Relaxed structures: R3m KBrO3(11-20) on Cmcm Ta3N5(001)

3 cells of KBrO3(11-20) on 4 of Ta3N5(001), with [0001] along [100]; the film is strained by +0.1% and −2.9% in the plane and +1.6% along its normal. The learned potential PET-MAD placed the film on the substrate, for up to three pairs of terminations. DFT then relaxed up to 6 Å on each side of the interface, with the rest of the substrate held and the rest of the film rigid, and the same atoms of each slab alone.

The interface (21 Br, 21 K, 100 N, 63 O and 60 Ta atoms), relaxed in r2SCAN+rVV10:
265
Lattice="-7.7481 0 0 0 -10.2404 0 0 0 60.48" pbc="T T F"
N -5.814 -8.221 6.978
N -1.94 -8.221 6.978
N -3.877 -3.101 6.978
N -0.003 -3.101 6.978
Ta -3.877 -8.779 7.244
Ta -0.003 -8.779 7.244
Ta -5.814 -3.659 7.244
Ta -1.94 -3.659 7.244
N -5.813 -5.424 7.701
N -1.939 -5.424 7.701
N -3.876 -0.303 7.701
N -0.002 -0.303 7.701
Ta -5.812 -7 8.804
Ta -1.938 -7 8.804
Ta -3.875 -1.879 8.804
Ta -0.001 -1.879 8.804
N -3.875 -7.733 8.914
N -0.001 -7.733 8.914
N -5.812 -2.613 8.914
N -1.938 -2.613 8.914
N -5.809 -5.583 10.312
N -1.935 -5.583 10.312
N -7.746 -0.463 10.312
N -3.873 -0.463 10.312
N -5.812 -8.254 10.715
N -1.938 -8.254 10.715
N -3.875 -3.133 10.715
N -0.001 -3.133 10.715
Ta -7.745 -8.86 10.913
Ta -3.872 -8.86 10.913
Ta -5.809 -3.74 10.913
Ta -1.935 -3.74 10.913
Ta -5.811 -6.489 12.126
Ta -1.937 -6.489 12.126
Ta -3.874 -1.369 12.126
Ta 0 -1.369 12.126
N -3.874 -7.083 12.266
N 0 -7.083 12.266
N -5.811 -1.963 12.266
N -1.937 -1.963 12.266
N -3.874 -9.759 12.733
N 0 -9.759 12.733
N -5.811 -4.639 12.733
N -1.937 -4.639 12.733
Ta -3.874 -8.224 14.077
Ta 0 -8.224 14.077
N -5.811 -7.547 14.077
N -1.937 -7.547 14.077
Ta -5.811 -3.104 14.077
Ta -1.937 -3.104 14.077
N -3.874 -2.426 14.077
N 0 -2.426 14.077
N -3.874 -9.759 15.421
N 0 -9.759 15.421
N -5.811 -4.639 15.421
N -1.937 -4.639 15.421
N -3.874 -7.083 15.888
N 0 -7.083 15.888
N -5.811 -1.963 15.888
N -1.937 -1.963 15.888
Ta -5.811 -6.489 16.028
Ta -1.937 -6.489 16.028
Ta -3.874 -1.369 16.028
Ta 0 -1.369 16.028
Ta -3.874 -8.872 17.262
Ta 0 -8.872 17.262
Ta -5.811 -3.752 17.262
Ta -1.937 -3.752 17.262
N -5.811 -8.278 17.401
N -1.937 -8.278 17.401
N -3.874 -3.158 17.401
N 0 -3.158 17.401
N -5.811 -5.602 17.869
N -1.937 -5.602 17.869
N -3.874 -0.482 17.869
N 0 -0.482 17.869
N -3.874 -7.814 19.213
N 0 -7.814 19.213
Ta -5.811 -7.136 19.213
Ta -1.937 -7.136 19.213
N -5.811 -2.694 19.213
N -1.937 -2.694 19.213
Ta -3.874 -2.016 19.213
Ta 0 -2.016 19.213
N -5.811 -5.602 20.557
N -1.937 -5.602 20.557
N -3.874 -0.482 20.557
N 0 -0.482 20.557
N -5.811 -8.278 21.024
N -1.937 -8.278 21.024
N -3.874 -3.158 21.024
N 0 -3.158 21.024
Ta -3.874 -8.872 21.164
Ta 0 -8.872 21.164
Ta -5.811 -3.752 21.164
Ta -1.937 -3.752 21.164
Ta -5.811 -6.489 22.398
Ta -1.937 -6.489 22.398
Ta -3.874 -1.369 22.398
Ta 0 -1.369 22.398
N -3.874 -7.083 22.538
N 0 -7.083 22.538
N -5.811 -1.963 22.538
N -1.937 -1.963 22.538
N -3.874 -9.759 23.005
N 0 -9.759 23.005
N -5.811 -4.639 23.005
N -1.937 -4.639 23.005
Ta -3.874 -8.224 24.349
Ta 0 -8.224 24.349
N -5.811 -7.547 24.349
N -1.937 -7.547 24.349
Ta -5.811 -3.104 24.349
Ta -1.937 -3.104 24.349
N -3.874 -2.426 24.349
N 0 -2.426 24.349
N -3.874 -9.759 25.693
N 0 -9.759 25.693
N -5.811 -4.639 25.693
N -1.937 -4.639 25.693
N -3.874 -7.083 26.16
N 0 -7.083 26.16
N -5.811 -1.963 26.16
N -1.937 -1.963 26.16
Ta -5.811 -6.489 26.3
Ta -1.937 -6.489 26.3
Ta -3.874 -1.369 26.3
Ta 0 -1.369 26.3
Ta -7.743 -8.882 27.52
Ta -3.873 -8.877 27.522
Ta -5.819 -3.713 27.547
Ta -1.932 -3.736 27.523
N -5.807 -8.265 27.671
N -1.933 -8.284 27.665
N -3.879 -3.149 27.69
N -0.003 -3.144 27.692
N -1.894 -5.607 28.103
N -3.88 -0.478 28.127
N -0.016 -0.477 28.12
N -5.808 -5.576 28.166
N -7.731 -7.824 29.486
N -3.863 -7.83 29.479
Ta -5.789 -7.099 29.541
Ta -1.94 -7.128 29.511
N -1.958 -2.663 29.461
N -5.821 -2.62 29.506
Ta -3.891 -1.984 29.573
Ta -0.001 -1.968 29.612
N -2.093 -5.561 30.62
N -5.813 -5.646 30.844
N -3.838 -0.391 30.789
N -7.715 -0.406 30.854
Ta -7.737 -8.861 31.242
Ta -1.98 -3.826 31.18
N -0.065 -3.236 31.212
Ta -3.835 -8.88 31.276
N -1.912 -8.254 31.349
N -5.778 -8.236 31.326
N -3.86 -3.16 31.308
Ta -5.841 -3.79 31.37
O -1.838 -4.719 33.179
O -5.978 -3.586 33.161
O -3.91 -9.279 33.342
O -7.546 -8.8 33.372
Br -3.892 -0.887 33.379
Br -6.261 -7.909 34.143
K -6.941 -1.132 34.23
K -2.004 -7.576 34.355
Br -0.758 -4.138 34.382
O -7.033 -6.526 34.567
O -1.326 -2.608 34.602
K -4.12 -4.122 34.682
O -4.182 -1.3 35.027
O -6.176 -8.791 35.525
O -1.353 -4.96 35.695
O -1.502 -10.1 36.044
O -4.018 -6.639 36.042
O -6.484 -3.429 36.056
K -4.244 -9.5 37.242
Br -0.661 -9.403 37.291
O -1.284 -7.853 37.341
Br -3.209 -5.968 37.344
Br -5.802 -2.584 37.312
O -6.543 -1.099 37.278
K -6.9 -5.999 37.362
O -3.844 -4.427 37.436
K -1.701 -2.502 37.39
O -1.298 -10.15 38.647
O -3.881 -6.736 38.647
O -6.463 -3.323 38.647
O -6.462 -8.444 39.015
O -1.297 -5.03 39.015
O -3.88 -1.617 39.015
O -3.814 -9.566 40.33
Br -5.757 -7.687 40.33
K -1.748 -7.672 40.331
O -6.397 -6.153 40.33
K -4.331 -4.258 40.331
Br -0.591 -4.273 40.33
O -1.231 -2.74 40.33
Br -3.174 -0.86 40.33
K -6.914 -0.845 40.331
O -6.463 -8.443 41.645
O -1.298 -5.029 41.645
O -3.881 -1.616 41.645
O -1.297 -10.151 42.013
O -3.88 -6.737 42.013
O -6.462 -3.324 42.013
K -4.331 -9.379 43.329
Br -0.591 -9.393 43.328
O -1.231 -7.86 43.328
K -6.914 -5.965 43.329
Br -3.174 -5.98 43.328
O -3.814 -4.446 43.328
Br -5.757 -2.566 43.328
K -1.748 -2.552 43.329
O -6.397 -1.033 43.328
O -1.298 -10.15 44.644
O -3.881 -6.736 44.644
O -6.463 -3.323 44.644
O -6.462 -8.444 45.011
O -1.297 -5.03 45.011
O -3.88 -1.617 45.011
O -3.814 -9.566 46.326
Br -5.757 -7.687 46.326
K -1.748 -7.672 46.327
O -6.397 -6.153 46.326
K -4.331 -4.258 46.327
Br -0.591 -4.273 46.326
O -1.231 -2.74 46.326
Br -3.174 -0.86 46.326
K -6.914 -0.845 46.327
O -6.463 -8.443 47.642
O -1.298 -5.029 47.642
O -3.881 -1.616 47.642
O -1.297 -10.151 48.009
O -3.88 -6.737 48.009
O -6.462 -3.324 48.009
Br -0.601 -9.4 49.324
O -1.288 -7.881 49.318
Br -3.184 -5.986 49.324
O -3.87 -4.468 49.318
Br -5.767 -2.573 49.324
O -6.453 -1.054 49.318
K -4.307 -9.394 49.359
K -6.889 -5.98 49.359
K -1.724 -2.567 49.359
O -1.331 -10.132 50.634
O -3.913 -6.719 50.634
O -6.496 -3.305 50.634
O -6.375 -8.412 50.953
O -1.21 -4.999 50.953
O -3.792 -1.585 50.953
K -1.848 -7.724 52.186
K -4.431 -4.311 52.186
K -7.014 -0.897 52.186
O -3.941 -9.632 52.387
O -6.524 -6.218 52.387
O -1.358 -2.805 52.387
Br -6.061 -7.813 52.478
Br -0.896 -4.4 52.478
Br -3.478 -0.986 52.478
O -7.217 -8.565 53.399
O -2.052 -5.152 53.399
O -4.634 -1.738 53.399

The strained slab of R3m KBrO3(11-20) alone (21 Br, 21 K and 63 O atoms), relaxed in r2SCAN+rVV10:
105
Lattice="-7.7481 0 0 0 -10.2404 0 0 0 33.6" pbc="T T F"
O -7.194 -8.562 6.756
O -2.028 -5.148 6.756
O -4.611 -1.734 6.756
Br -6.061 -7.795 7.687
Br -0.895 -4.381 7.687
Br -3.478 -0.968 7.687
O -3.963 -9.619 7.766
O -6.545 -6.206 7.766
O -1.38 -2.792 7.766
K -1.853 -7.728 7.956
K -4.435 -4.315 7.956
K -7.018 -0.901 7.956
O -6.383 -8.397 9.207
O -1.217 -4.983 9.206
O -3.8 -1.57 9.207
O -1.327 -10.122 9.495
O -3.91 -6.708 9.495
O -6.493 -3.295 9.495
K -4.293 -9.389 10.791
Br -0.603 -9.387 10.807
O -1.3 -7.873 10.81
K -6.875 -5.976 10.791
Br -3.185 -5.973 10.807
O -3.883 -4.46 10.81
Br -5.768 -2.56 10.807
K -1.71 -2.562 10.791
O -6.465 -1.046 10.81
O -1.298 -10.143 12.117
O -3.881 -6.729 12.117
O -6.463 -3.316 12.117
O -6.462 -8.437 12.484
O -1.297 -5.024 12.484
O -3.88 -1.61 12.484
O -3.814 -9.56 13.8
Br -5.757 -7.68 13.8
K -1.748 -7.665 13.8
O -6.397 -6.146 13.8
K -4.331 -4.252 13.8
Br -0.591 -4.266 13.8
O -1.231 -2.733 13.8
Br -3.174 -0.853 13.8
K -6.914 -0.838 13.8
O -6.463 -8.436 15.115
O -1.298 -5.023 15.115
O -3.881 -1.609 15.115
O -1.297 -10.144 15.482
O -3.88 -6.73 15.482
O -6.462 -3.317 15.482
K -4.331 -9.372 16.799
Br -0.591 -9.387 16.798
O -1.231 -7.853 16.798
K -6.914 -5.958 16.799
Br -3.174 -5.973 16.798
O -3.814 -4.439 16.798
Br -5.757 -2.56 16.798
K -1.748 -2.545 16.799
O -6.397 -1.026 16.798
O -1.298 -10.143 18.113
O -3.881 -6.729 18.113
O -6.463 -3.316 18.113
O -6.462 -8.437 18.481
O -1.297 -5.024 18.481
O -3.88 -1.61 18.481
O -3.814 -9.56 19.796
Br -5.757 -7.68 19.796
K -1.748 -7.665 19.797
O -6.397 -6.146 19.796
K -4.331 -4.252 19.797
Br -0.591 -4.266 19.796
O -1.231 -2.733 19.796
Br -3.174 -0.853 19.796
K -6.914 -0.838 19.797
O -6.463 -8.436 21.111
O -1.298 -5.023 21.111
O -3.881 -1.609 21.111
O -1.297 -10.144 21.479
O -3.88 -6.73 21.479
O -6.462 -3.317 21.479
K -4.307 -9.387 22.828
Br -0.601 -9.393 22.794
O -1.288 -7.874 22.787
K -6.889 -5.974 22.828
Br -3.184 -5.979 22.794
O -3.87 -4.461 22.787
Br -5.767 -2.566 22.794
K -1.724 -2.56 22.828
O -6.453 -1.047 22.787
O -1.331 -10.126 24.104
O -3.913 -6.712 24.104
O -6.496 -3.299 24.104
O -6.375 -8.406 24.423
O -1.21 -4.992 24.423
O -3.792 -1.579 24.423
K -1.848 -7.718 25.655
K -4.431 -4.304 25.655
K -7.014 -0.891 25.655
O -3.941 -9.625 25.857
Br -6.061 -7.806 25.948
O -6.524 -6.211 25.857
Br -0.896 -4.393 25.948
O -1.358 -2.798 25.857
Br -3.478 -0.98 25.948
O -7.217 -8.558 26.869
O -2.052 -5.145 26.869
O -4.634 -1.731 26.869
